Relaxed structures: FrK4Br5

A uniaxial stress strained FrK4Br5 along [010]. Positive strain is tensile. The atoms and the rest of the lattice relaxed, so that the only stress is the imposed one.

FrK4Br5 (Immm), relaxed in r2SCAN+D3(BJ):
{"group": "Immm", "cell": {"a": 4.709, "b": 6.831, "c": 23.951}, "sites": [["Br", "2d", 0, 0.5, 0], ["Br", "4j", 0, 0.5, 0.1977], ["Br", "4j", 0, 0.5, 0.3856], ["Fr", "2a", 0, 0, 0], ["K", "4i", 0, 0, 0.2067], ["K", "4i", 0, 0, 0.3972]]}

FrK4Br5 (Immm), +1.2% uniaxial strain along [010], relaxed in r2SCAN:
{"group": "Immm", "cell": {"a": 4.75, "b": 6.979, "c": 24.109}, "sites": [["Br", "2d", 0, 0.5, 0], ["Br", "4j", 0, 0.5, 0.1978], ["Br", "4j", 0, 0.5, 0.386], ["Fr", "2a", 0, 0, 0], ["K", "4i", 0, 0, 0.2063], ["K", "4i", 0, 0, 0.3971]]}

FrK4Br5 (Immm), +1.2% uniaxial strain along [010], relaxed in PBEsol:
{"group": "Immm", "cell": {"a": 4.707, "b": 6.9, "c": 23.802}, "sites": [["Br", "2d", 0, 0.5, 0], ["Br", "4j", 0, 0.5, 0.1979], ["Br", "4j", 0, 0.5, 0.3869], ["Fr", "2a", 0, 0, 0], ["K", "4i", 0, 0, 0.2059], ["K", "4i", 0, 0, 0.3971]]}

FrK4Br5 (Immm), +2.4% uniaxial strain along [010], relaxed in r2SCAN:
{"group": "Immm", "cell": {"a": 4.745, "b": 7.062, "c": 24.079}, "sites": [["Br", "2d", 0, 0.5, 0], ["Br", "4j", 0, 0.5, 0.1977], ["Br", "4j", 0, 0.5, 0.3859], ["Fr", "2a", 0, 0, 0], ["K", "4i", 0, 0, 0.2064], ["K", "4i", 0, 0, 0.3972]]}

FrK4Br5 (Immm), +2.4% uniaxial strain along [010], relaxed in PBEsol:
{"group": "Immm", "cell": {"a": 4.701, "b": 6.982, "c": 23.769}, "sites": [["Br", "2d", 0, 0.5, 0], ["Br", "4j", 0, 0.5, 0.1979], ["Br", "4j", 0, 0.5, 0.3869], ["Fr", "2a", 0, 0, 0], ["K", "4i", 0, 0, 0.206], ["K", "4i", 0, 0, 0.3973]]}

FrK4Br5 (Immm), +3.6% uniaxial strain along [010], relaxed in r2SCAN:
{"group": "Immm", "cell": {"a": 4.739, "b": 7.145, "c": 24.049}, "sites": [["Br", "2d", 0, 0.5, 0], ["Br", "4j", 0, 0.5, 0.1976], ["Br", "4j", 0, 0.5, 0.3859], ["Fr", "2a", 0, 0, 0], ["K", "4i", 0, 0, 0.2065], ["K", "4i", 0, 0, 0.3974]]}

FrK4Br5 (Immm), +3.6% uniaxial strain along [010], relaxed in PBEsol:
{"group": "Immm", "cell": {"a": 4.695, "b": 7.064, "c": 23.738}, "sites": [["Br", "2d", 0, 0.5, 0], ["Br", "4j", 0, 0.5, 0.1978], ["Br", "4j", 0, 0.5, 0.3868], ["Fr", "2a", 0, 0, 0], ["K", "4i", 0, 0, 0.206], ["K", "4i", 0, 0, 0.3974]]}

FrK4Br5 (Immm), +3.6% uniaxial strain along [010], relaxed in r2SCAN+D3(BJ):
{"group": "Immm", "cell": {"a": 4.695, "b": 7.076, "c": 23.87}, "sites": [["Br", "2d", 0, 0.5, 0], ["Br", "4j", 0, 0.5, 0.1974], ["Br", "4j", 0, 0.5, 0.3856], ["Fr", "2a", 0, 0, 0], ["K", "4i", 0, 0, 0.2069], ["K", "4i", 0, 0, 0.3975]]}

FrK4Br5 (Immm), +3.6% uniaxial strain along [010], other dimensions held, relaxed in r2SCAN:
{"group": "Immm", "cell": {"a": 4.757, "b": 7.145, "c": 24.136}, "sites": [["Br", "2d", 0, 0.5, 0], ["Br", "4j", 0, 0.5, 0.1977], ["Br", "4j", 0, 0.5, 0.386], ["Fr", "2a", 0, 0, 0], ["K", "4i", 0, 0, 0.2063], ["K", "4i", 0, 0, 0.3972]]}

FrK4Br5 (Immm), +3.6% uniaxial strain along [010], other dimensions held, relaxed in PBEsol:
{"group": "Immm", "cell": {"a": 4.715, "b": 7.064, "c": 23.832}, "sites": [["Br", "2d", 0, 0.5, 0], ["Br", "4j", 0, 0.5, 0.198], ["Br", "4j", 0, 0.5, 0.3869], ["Fr", "2a", 0, 0, 0], ["K", "4i", 0, 0, 0.2058], ["K", "4i", 0, 0, 0.3971]]}
